Relaxed structures from a DFT study of these cases:
- N on Si's site near the interface of pseudomorphic Si0.75Ge0.25 on Si(001)
- N on Si's site with added H near the interface of pseudomorphic Si0.75Ge0.25 on Si(001)

They can include metastable forms and reference structures, such as a clean host or a free molecule. Learned potentials proposed many of the starting structures, and made any amorphous part.

A periodic cell (Ge30HNSi209), relaxed in r2SCAN:
241
Lattice="12.174 0 0 0 12.174 0 0 0 32.9198" pbc="T T T"
Si 7.92 0.589 0.688
Si 11.572 1.842 0.691
Si 3.043 3.023 0.707
Si 6.683 4.276 0.686
Ge 10.346 5.465 0.712
Si 1.832 6.675 0.705
Si 5.47 7.913 0.704
Ge 9.123 9.124 0.715
Ge 0.633 10.299 0.691
Si 4.273 11.556 0.714
Ge 0.017 0.018 2.09
Si 3.661 1.21 2.081
Ge 7.312 2.436 2.083
Si 10.972 3.625 2.104
Si 2.41 4.844 2.061
Si 6.107 6.1 2.056
Si 9.753 7.301 2.12
Si 1.233 8.473 2.109
Si 4.859 9.731 2.087
Si 8.476 10.971 2.091
Ge 4.248 5.499 3.442
Si 7.91 6.71 3.44
Si 1.864 0.613 3.472
Si 5.469 1.799 3.464
Si 9.163 3.031 3.478
Si 0.603 4.277 3.462
Si 11.58 7.897 3.479
Si 3.04 9.138 3.469
Si 6.67 10.354 3.464
Ge 10.307 11.57 3.501
Si 6.087 0.007 4.845
Si 3.613 7.325 4.846
Si 7.295 8.52 4.796
Si 10.973 9.714 4.836
Si 2.465 10.979 4.831
Si 9.718 1.248 4.898
Ge 1.207 2.441 4.875
Ge 4.867 3.631 4.88
Ge 8.53 4.881 4.857
Si 0.004 6.082 4.861
Si 7.883 0.653 6.231
Si 1.82 6.698 6.23
Ge 5.477 7.9 6.214
Ge 9.131 9.094 6.21
Ge 0.616 10.382 6.231
Si 4.258 11.628 6.209
Si 11.528 1.841 6.278
Si 3.026 3.064 6.289
Si 6.702 4.266 6.268
Si 10.377 5.479 6.257
Si 3.65 1.242 7.627
Si 7.296 2.455 7.629
Si 10.947 3.669 7.648
Si 2.425 4.896 7.63
Si 6.075 6.069 7.633
Si 9.717 7.264 7.628
Si 1.207 8.515 7.592
Ge 4.881 9.805 7.611
Ge 8.533 10.991 7.624
Si 12.167 0.045 7.651
Si 1.825 0.656 8.999
Si 5.466 1.879 8.992
Si 9.11 3.061 9.011
Si 0.604 4.294 9.006
Si 4.255 5.469 8.999
Si 7.895 6.673 8.986
Ge 11.548 7.94 9.009
Ge 3.002 9.167 9.01
Si 6.705 10.383 9.019
Si 10.366 11.601 9.033
Ge 6.109 0.061 10.397
Si 9.719 1.243 10.377
Si 1.244 2.486 10.365
Si 4.859 3.673 10.395
Si 8.467 4.875 10.378
Si 0.015 6.104 10.393
Ge 3.654 7.294 10.42
Ge 7.304 8.528 10.39
Si 10.945 9.788 10.419
Si 2.372 11.013 10.382
Ge 11.578 1.84 11.746
Ge 10.307 5.546 11.746
Si 7.939 0.686 11.809
Si 3.034 3.091 11.768
Si 6.663 4.3 11.787
Si 1.798 6.708 11.8
Si 5.489 7.903 11.815
Si 9.125 9.196 11.787
Si 0.6 10.375 11.776
Ge 4.209 11.608 11.778
Si 1.226 8.557 13.136
Si 0.002 0.007 13.155
Si 3.601 1.279 13.155
Si 7.322 2.516 13.171
Ge 10.944 3.699 13.185
Si 2.439 4.904 13.159
Si 6.062 6.104 13.208
Si 9.682 7.375 13.154
Ge 4.861 9.739 13.2
Si 8.508 11.015 13.151
Si 1.813 0.615 14.521
Ge 5.458 1.877 14.539
Si 0.639 4.296 14.521
Ge 11.537 7.99 14.52
Si 10.332 11.623 14.494
Si 9.1 3.163 14.59
Si 4.211 5.536 14.585
Si 7.895 6.744 14.553
Si 3 9.132 14.576
Si 6.714 10.401 14.555
Si 6.055 0.016 15.925
Ge 9.707 1.274 15.913
Ge 1.229 2.465 15.916
Si 4.869 3.729 15.942
Ge 0.014 6.106 15.925
Si 7.278 8.564 15.91
Si 10.91 9.844 15.89
Si 2.41 10.979 15.9
Si 8.554 4.996 15.998
Si 3.573 7.347 16.003
Si 0.557 10.431 17.248
Si 7.851 0.652 17.288
Si 11.547 1.908 17.302
Si 3.069 3.099 17.31
Si 6.708 4.328 17.292
Si 5.459 7.946 17.286
Si 9.101 9.21 17.25
Si 4.223 11.576 17.277
Si 10.393 5.63 17.413
Si 1.726 6.783 17.429
Si 12.14 0.066 18.626
Si 3.645 1.238 18.644
Si 7.295 2.483 18.645
Si 4.744 9.723 18.649
Si 8.442 10.997 18.624
Si 10.973 3.72 18.681
Si 2.456 4.913 18.688
Si 6.183 6.16 18.66
Si 9.986 7.621 18.735
Si 0.831 8.627 18.736
N 11.355 8.542 19.533
Si 1.826 0.573 19.995
Si 5.479 1.833 20.004
Si 9.138 3.061 20.004
Si 0.669 4.176 20.044
Si 4.327 5.504 20.014
Si 8.079 6.784 20.007
Si 2.861 9.078 20.007
Si 6.621 10.331 19.992
Si 10.302 11.597 19.953
H 11.884 6.989 20.712
Si 10.994 9.605 20.984
Si 9.734 1.22 21.357
Si 1.246 2.359 21.386
Si 4.884 3.653 21.369
Si 8.555 4.888 21.363
Si 3.626 7.289 21.366
Si 7.288 8.522 21.36
Si 2.442 10.931 21.362
Si 6.082 12.168 21.355
Si 0.09 5.844 21.553
Si 9.229 9.055 22.572
Si 0.565 10.214 22.574
Si 7.924 0.576 22.709
Si 11.572 1.768 22.723
Si 3.068 3.008 22.733
Si 6.721 4.25 22.713
Si 5.468 7.893 22.712
Si 4.27 11.54 22.719
Si 10.355 5.37 22.797
Si 1.893 6.609 22.804
Si 9.764 7.27 24.049
Si 8.595 10.886 23.996
Si 12.155 12.056 24.004
Si 3.666 1.179 24.085
Si 7.319 2.404 24.073
Si 10.963 3.556 24.136
Si 2.482 4.797 24.143
Si 6.092 6.064 24.077
Si 1.219 8.478 24.053
Si 4.883 9.714 24.075
Si 1.811 0.537 25.391
Si 5.496 1.791 25.438
Si 7.932 6.674 25.42
Si 11.576 7.877 25.429
Si 3.045 9.105 25.421
Si 6.749 10.299 25.388
Si 10.359 11.514 25.422
Si 9.127 2.98 25.471
Si 0.621 4.209 25.464
Si 4.3 5.433 25.473
Si 9.747 1.156 26.811
Si 1.221 2.364 26.789
Si 4.898 3.605 26.819
Si 8.531 4.84 26.793
Si 0.007 6.053 26.801
Si 3.657 7.278 26.79
Si 7.322 8.491 26.789
Si 10.968 9.7 26.796
Si 2.443 10.923 26.79
Si 6.125 12.125 26.771
Si 5.488 7.888 28.145
Si 4.283 11.533 28.137
Si 7.92 0.564 28.168
Si 11.573 1.786 28.166
Si 3.052 2.996 28.151
Si 6.715 4.229 28.172
Si 10.352 5.446 28.161
Si 1.835 6.67 28.157
Si 9.14 9.101 28.162
Si 0.62 10.318 28.156
Si 3.673 1.183 29.517
Si 7.318 2.4 29.528
Si 10.965 3.622 29.526
Si 2.442 4.836 29.509
Si 6.086 6.062 29.517
Si 9.741 7.273 29.52
Si 1.228 8.497 29.521
Si 4.882 9.711 29.51
Si 8.53 10.923 29.534
Si 0.015 12.141 29.526
Si 1.842 0.584 30.883
Si 5.485 1.805 30.893
Si 9.137 3.015 30.89
Si 0.622 4.242 30.881
Si 4.259 5.456 30.883
Si 7.906 6.677 30.879
Si 11.569 7.887 30.873
Si 3.061 9.106 30.88
Si 6.695 10.326 30.886
Si 10.359 11.549 30.886
Si 1.23 2.417 32.246
Si 8.501 4.848 32.233
Si 0.024 6.077 32.24
Si 7.279 8.496 32.243
Si 10.959 9.714 32.223
Si 2.48 10.941 32.238
Si 9.752 1.198 32.26
Si 4.864 3.636 32.256
Si 3.654 7.284 32.257
Si 6.094 12.153 32.256

A periodic cell (Ge30HNSi209), relaxed in r2SCAN:
241
Lattice="12.174 0 0 0 12.174 0 0 0 32.9198" pbc="T T T"
Si 7.903 0.592 0.69
Si 11.552 1.848 0.695
Si 3.028 3.024 0.715
Si 6.671 4.279 0.692
Ge 10.334 5.467 0.717
Si 1.818 6.676 0.713
Si 5.457 7.915 0.707
Ge 9.11 9.128 0.715
Ge 0.616 10.304 0.696
Si 4.258 11.557 0.719
Ge 0.01 0.023 2.093
Si 3.658 1.21 2.087
Ge 7.309 2.439 2.088
Si 10.968 3.629 2.111
Si 2.407 4.846 2.068
Si 6.104 6.103 2.06
Si 9.749 7.305 2.123
Si 1.228 8.476 2.113
Si 4.854 9.732 2.091
Si 8.471 10.975 2.092
Ge 4.251 5.494 3.447
Si 7.912 6.708 3.443
Si 1.865 0.606 3.475
Si 5.471 1.794 3.469
Si 9.165 3.026 3.484
Si 0.605 4.271 3.468
Si 11.582 7.891 3.482
Si 3.04 9.132 3.474
Si 6.671 10.35 3.467
Ge 10.307 11.565 3.503
Si 6.097 0.002 4.849
Si 7.306 8.518 4.799
Si 10.984 9.71 4.838
Si 2.475 10.973 4.836
Si 9.732 1.243 4.903
Ge 1.222 2.433 4.879
Ge 4.88 3.626 4.886
Ge 8.543 4.878 4.86
Si 0.016 6.077 4.864
Si 3.623 7.32 4.852
Si 7.9 0.641 6.233
Si 1.836 6.683 6.237
Ge 5.494 7.89 6.217
Ge 9.148 9.082 6.212
Ge 0.632 10.367 6.236
Si 4.273 11.616 6.215
Si 11.551 1.822 6.282
Si 3.045 3.049 6.296
Si 6.721 4.255 6.271
Si 10.396 5.464 6.259
Si 3.677 1.228 7.636
Si 7.324 2.444 7.632
Si 10.98 3.651 7.647
Si 2.451 4.88 7.638
Si 6.104 6.06 7.633
Si 9.746 7.253 7.627
Si 1.232 8.501 7.598
Ge 4.906 9.793 7.618
Ge 8.561 10.981 7.625
Si 0.023 0.028 7.661
Si 1.86 0.63 9.012
Si 5.501 1.862 8.997
Si 9.152 3.032 9.007
Si 0.635 4.267 9.014
Si 4.289 5.455 8.999
Si 7.932 6.654 8.983
Ge 11.579 7.917 9.015
Ge 3.032 9.146 9.018
Si 6.74 10.367 9.02
Si 10.398 11.579 9.041
Ge 6.16 0.045 10.4
Si 9.759 1.219 10.389
Si 1.278 2.457 10.378
Si 4.902 3.662 10.394
Si 8.526 4.85 10.361
Si 0.056 6.08 10.397
Ge 3.695 7.275 10.428
Ge 7.353 8.511 10.386
Si 10.984 9.766 10.425
Si 2.42 10.988 10.4
Si 7.989 0.649 11.828
Ge 11.615 1.803 11.77
Si 3.077 3.074 11.762
Si 6.737 4.263 11.761
Ge 10.354 5.515 11.751
Si 1.841 6.677 11.807
Si 5.547 7.877 11.806
Si 9.172 9.165 11.796
Si 0.64 10.348 11.785
Ge 4.275 11.581 11.787
Si 3.662 1.267 13.14
Si 1.278 8.53 13.138
Si 7.375 2.491 13.173
Ge 10.989 3.672 13.201
Si 2.477 4.872 13.171
Si 6.163 6.066 13.164
Si 9.742 7.345 13.161
Ge 4.96 9.713 13.207
Si 8.571 10.976 13.177
Si 0.042 12.138 13.183
Si 1.878 0.612 14.496
Ge 5.515 1.844 14.539
Si 4.33 5.47 14.506
Ge 11.596 7.954 14.533
Si 3.079 9.117 14.538
Si 10.386 11.554 14.549
Si 9.145 3.125 14.605
Si 0.67 4.272 14.556
Si 7.963 6.71 14.561
Si 6.811 10.341 14.612
Si 2.513 10.988 15.847
Ge 9.749 1.231 15.925
Ge 1.254 2.419 15.934
Si 4.904 3.691 15.938
Si 3.761 7.297 15.857
Si 6.13 12.164 15.929
Si 8.586 4.959 16.008
Ge 0.055 6.094 15.971
Si 7.438 8.503 15.992
Si 10.997 9.77 15.962
Si 1.98 6.706 17.232
Si 0.703 10.423 17.2
Si 7.912 0.601 17.315
Si 11.579 1.816 17.333
Si 3.089 3.075 17.318
Si 6.729 4.282 17.301
Si 5.546 7.922 17.27
Si 4.295 11.578 17.268
Si 9.271 9.083 17.433
Si 10.404 5.565 17.455
Si 1.471 8.617 18.452
Si 3.665 1.222 18.645
Si 4.944 9.761 18.62
Si 7.306 2.433 18.657
Si 10.951 3.638 18.673
Si 2.432 4.903 18.664
Si 6.085 6.092 18.654
Si 8.546 10.949 18.658
Si 0.022 12.143 18.656
Si 9.875 7.341 19.031
H 0.312 8.215 19.265
Si 1.812 0.667 20.005
Si 5.477 1.823 20.017
Si 9.138 2.971 20.03
Si 0.531 4.429 20.008
Si 4.253 5.495 20.022
Si 3.13 9.19 19.974
Si 6.73 10.335 20.018
Si 10.405 11.376 20.008
Si 7.88 6.657 20.062
N 10.947 7.699 20.474
Si 1.159 2.528 21.348
Si 11.866 6.332 21.277
Si 3.591 7.33 21.349
Si 10.864 9.346 21.276
Si 2.398 10.969 21.342
Si 9.753 1.089 21.358
Si 4.834 3.648 21.371
Si 8.472 4.798 21.397
Si 7.238 8.486 21.401
Si 6.067 12.154 21.367
Si 1.671 6.761 22.614
Si 0.533 10.214 22.607
Si 7.896 0.574 22.726
Si 11.54 1.801 22.706
Si 2.993 3.054 22.715
Si 6.644 4.229 22.749
Si 5.402 7.901 22.743
Si 4.22 11.558 22.72
Si 10.271 5.448 22.756
Si 9.062 9.079 22.759
Si 2.331 4.908 24.003
Si 12.124 12.09 23.996
Si 3.607 1.214 24.07
Si 7.272 2.401 24.088
Si 10.919 3.615 24.083
Si 6.035 6.073 24.09
Si 9.67 7.266 24.124
Si 1.183 8.515 24.09
Si 4.825 9.737 24.095
Si 8.488 10.932 24.097
Si 1.772 0.556 25.394
Si 5.435 1.805 25.439
Si 9.091 3.023 25.448
Si 0.568 4.249 25.426
Si 4.174 5.481 25.402
Si 11.523 7.894 25.445
Si 10.325 11.545 25.431
Si 7.85 6.671 25.476
Si 3.005 9.122 25.452
Si 6.657 10.329 25.452
Si 9.715 1.198 26.801
Si 1.179 2.402 26.765
Si 4.812 3.648 26.771
Si 8.478 4.843 26.817
Si 12.137 6.069 26.804
Si 3.613 7.292 26.801
Si 7.264 8.509 26.821
Si 10.927 9.724 26.805
Si 2.399 10.948 26.803
Si 6.049 12.159 26.808
Si 3.005 3.017 28.142
Si 7.882 0.593 28.161
Si 11.541 1.817 28.158
Si 6.639 4.243 28.157
Si 10.312 5.46 28.167
Si 1.793 6.681 28.164
Si 5.439 7.895 28.168
Si 9.101 9.122 28.17
Si 0.58 10.336 28.166
Si 4.225 11.552 28.169
Si 3.627 1.21 29.528
Si 7.267 2.42 29.522
Si 10.934 3.64 29.532
Si 2.409 4.85 29.513
Si 6.051 6.069 29.527
Si 9.71 7.291 29.525
Si 1.196 8.512 29.528
Si 4.842 9.723 29.525
Si 8.497 10.95 29.532
Si 12.156 12.168 29.524
Si 1.807 0.6 30.893
Si 5.452 1.814 30.899
Si 9.099 3.03 30.884
Si 0.595 4.252 30.889
Si 4.229 5.461 30.892
Si 7.88 6.684 30.882
Si 11.542 7.898 30.88
Si 3.028 9.114 30.892
Si 6.668 10.338 30.887
Si 10.331 11.566 30.885
Si 8.483 4.858 32.238
Si 0.007 6.088 32.246
Si 7.261 8.506 32.243
Si 10.94 9.73 32.223
Si 2.457 10.953 32.243
Si 9.726 1.213 32.258
Si 1.207 2.43 32.257
Si 4.844 3.643 32.264
Si 3.634 7.291 32.265
Si 6.071 12.162 32.26

A periodic cell (Ge30HNSi209, charge +1, net moment 1 μB), relaxed in r2SCAN:
241
Lattice="12.174 0 0 0 12.174 0 0 0 32.9198" pbc="T T T"
Si 7.906 0.592 0.691
Si 11.554 1.849 0.694
Si 3.03 3.028 0.714
Si 6.671 4.28 0.692
Ge 10.336 5.47 0.717
Si 1.823 6.681 0.711
Si 5.463 7.92 0.709
Ge 9.114 9.128 0.714
Ge 0.622 10.303 0.693
Si 4.261 11.558 0.717
Ge 0.011 0.021 2.089
Si 3.656 1.21 2.083
Ge 7.306 2.438 2.086
Si 10.965 3.629 2.108
Si 2.405 4.848 2.066
Si 6.102 6.103 2.058
Si 9.748 7.304 2.122
Si 1.228 8.476 2.111
Si 4.855 9.733 2.091
Si 8.471 10.972 2.09
Ge 4.249 5.492 3.444
Si 7.91 6.703 3.44
Si 1.863 0.603 3.47
Si 5.468 1.79 3.464
Si 9.162 3.022 3.479
Si 0.603 4.269 3.463
Si 11.581 7.888 3.479
Si 3.04 9.128 3.471
Si 6.671 10.346 3.465
Ge 10.308 11.559 3.498
Si 3.618 7.314 4.849
Si 7.299 8.51 4.795
Si 10.979 9.704 4.834
Si 2.47 10.968 4.829
Si 6.093 12.171 4.843
Si 9.727 1.236 4.894
Ge 1.216 2.43 4.872
Ge 4.873 3.62 4.879
Ge 8.536 4.872 4.855
Si 0.011 6.072 4.861
Si 7.896 0.632 6.224
Si 1.83 6.673 6.233
Ge 5.488 7.881 6.213
Ge 9.142 9.071 6.205
Ge 0.628 10.358 6.229
Si 4.268 11.607 6.207
Si 11.544 1.816 6.272
Si 3.038 3.042 6.287
Si 6.713 4.245 6.263
Si 10.389 5.457 6.252
Si 0.012 0.019 7.647
Si 3.667 1.218 7.624
Si 7.316 2.432 7.62
Si 10.97 3.643 7.637
Si 2.442 4.868 7.634
Si 6.091 6.046 7.628
Si 9.735 7.241 7.621
Si 1.225 8.492 7.591
Ge 4.897 9.784 7.611
Ge 8.55 10.967 7.615
Si 1.848 0.619 8.996
Si 5.492 1.849 8.98
Si 9.14 3.024 8.995
Si 0.623 4.254 9.005
Si 4.279 5.436 8.998
Si 7.917 6.639 8.976
Ge 11.571 7.904 9.005
Ge 3.026 9.133 9.011
Si 6.729 10.357 9.013
Si 10.387 11.563 9.023
Ge 6.143 0.036 10.392
Si 9.746 1.203 10.364
Si 1.267 2.441 10.364
Si 4.893 3.634 10.388
Si 8.506 4.835 10.355
Si 0.045 6.066 10.387
Ge 3.682 7.258 10.423
Ge 7.331 8.494 10.376
Si 10.973 9.752 10.411
Si 2.401 10.977 10.384
Ge 11.596 1.782 11.744
Ge 10.34 5.497 11.733
Si 7.976 0.655 11.806
Si 3.067 3.042 11.752
Si 6.717 4.246 11.762
Si 1.829 6.655 11.8
Si 5.531 7.859 11.807
Si 9.155 9.147 11.772
Si 0.627 10.328 11.773
Ge 4.25 11.582 11.77
Si 2.485 4.843 13.149
Si 9.721 7.327 13.138
Si 1.259 8.508 13.13
Si 8.54 10.964 13.133
Si 3.632 1.24 13.153
Si 7.374 2.483 13.18
Ge 10.978 3.645 13.172
Si 6.138 6.044 13.173
Ge 4.896 9.697 13.185
Si 0.032 12.12 13.165
Si 1.849 0.555 14.519
Ge 5.495 1.856 14.529
Si 0.683 4.205 14.496
Si 4.301 5.462 14.526
Si 7.955 6.687 14.55
Ge 11.577 7.899 14.511
Si 6.749 10.391 14.542
Si 10.341 11.562 14.496
Si 9.153 3.14 14.61
Si 3.04 9.087 14.556
Ge 9.734 1.216 15.908
Ge 1.263 2.389 15.926
Ge 0.097 6.011 15.897
Si 3.706 7.277 15.895
Si 7.286 8.502 15.888
Si 10.963 9.746 15.9
Si 2.429 10.915 15.899
Si 6.059 12.161 15.914
Si 4.936 3.702 15.95
Si 8.638 4.983 16.048
Si 9.023 9.386 17.131
Si 7.841 0.665 17.256
Si 11.585 1.75 17.307
Si 3.12 3.045 17.296
Si 6.767 4.345 17.321
Si 1.921 6.656 17.265
Si 5.484 7.933 17.284
Si 0.599 10.304 17.268
Si 4.232 11.545 17.27
Si 10.546 5.532 17.466
Si 3.656 1.198 18.643
Si 1.004 8.378 18.567
Si 4.741 9.708 18.645
Si 8.385 11.019 18.645
Si 7.313 2.478 18.662
Si 11.037 3.566 18.655
Si 2.536 4.862 18.659
Si 6.299 6.221 18.68
Si 12.151 12.086 18.663
Si 11.158 7.128 19.259
N 9.662 7.97 19.758
Si 1.82 0.552 19.996
Si 5.475 1.838 20.006
Si 9.171 3.035 20.008
Si 0.703 4.147 20.005
Si 4.388 5.526 20
Si 2.856 9.046 19.976
Si 6.57 10.339 20.022
Si 10.268 11.482 19.971
Si 8.156 6.976 20.122
Si 10.249 9.279 20.876
H 11.673 8.852 21.075
Si 12.085 5.989 21.201
Si 8.552 4.925 21.319
Si 3.579 7.279 21.343
Si 6.053 0.015 21.375
Si 9.729 1.164 21.367
Si 1.245 2.353 21.382
Si 4.877 3.668 21.359
Si 2.395 10.906 21.353
Si 7.13 8.565 21.483
Si 1.706 6.688 22.617
Si 7.89 0.613 22.725
Si 11.554 1.808 22.721
Si 3.044 3.045 22.721
Si 6.706 4.296 22.687
Si 10.349 5.455 22.709
Si 4.222 11.557 22.718
Si 5.327 7.903 22.773
Si 8.982 9.12 22.81
Si 0.645 10.403 22.812
Si 2.365 4.885 24.032
Si 12.146 0.024 24.124
Si 3.632 1.217 24.083
Si 7.297 2.46 24.064
Si 10.943 3.638 24.081
Si 6.048 6.081 24.081
Si 9.709 7.276 24.079
Si 1.165 8.499 24.052
Si 4.814 9.755 24.113
Si 8.499 10.995 24.119
Si 5.468 1.828 25.428
Si 9.114 3.04 25.444
Si 0.586 4.256 25.441
Si 4.204 5.473 25.414
Si 7.883 6.68 25.444
Si 11.528 7.91 25.439
Si 2.988 9.121 25.446
Si 1.815 0.625 25.465
Si 6.666 10.348 25.456
Si 10.328 11.574 25.478
Si 6.065 0.006 26.807
Si 9.717 1.227 26.826
Si 1.201 2.448 26.822
Si 4.832 3.65 26.785
Si 8.493 4.859 26.808
Si 12.145 6.084 26.8
Si 3.626 7.297 26.796
Si 7.287 8.514 26.803
Si 10.935 9.733 26.814
Si 2.399 10.953 26.807
Si 7.887 0.608 28.175
Si 11.549 1.834 28.18
Si 3.03 3.045 28.175
Si 6.659 4.253 28.158
Si 10.322 5.471 28.166
Si 1.803 6.692 28.161
Si 5.457 7.902 28.155
Si 9.108 9.126 28.172
Si 0.585 10.348 28.175
Si 4.236 11.562 28.163
Si 12.159 0.002 29.534
Si 3.634 1.215 29.533
Si 7.273 2.432 29.532
Si 10.938 3.656 29.542
Si 2.421 4.875 29.53
Si 6.061 6.079 29.523
Si 9.718 7.297 29.527
Si 1.206 8.52 29.528
Si 4.857 9.731 29.515
Si 8.504 10.956 29.533
Si 1.813 0.605 30.897
Si 5.456 1.82 30.904
Si 9.105 3.038 30.892
Si 0.602 4.262 30.894
Si 4.242 5.478 30.899
Si 7.887 6.69 30.882
Si 11.55 7.903 30.879
Si 3.041 9.121 30.886
Si 6.676 10.343 30.887
Si 10.335 11.569 30.89
Si 8.484 4.863 32.241
Si 0.009 6.095 32.249
Si 7.265 8.51 32.242
Si 10.944 9.731 32.223
Si 2.463 10.955 32.241
Si 9.729 1.216 32.26
Si 1.209 2.435 32.257
Si 4.845 3.65 32.264
Si 3.642 7.303 32.268
Si 6.076 12.165 32.26
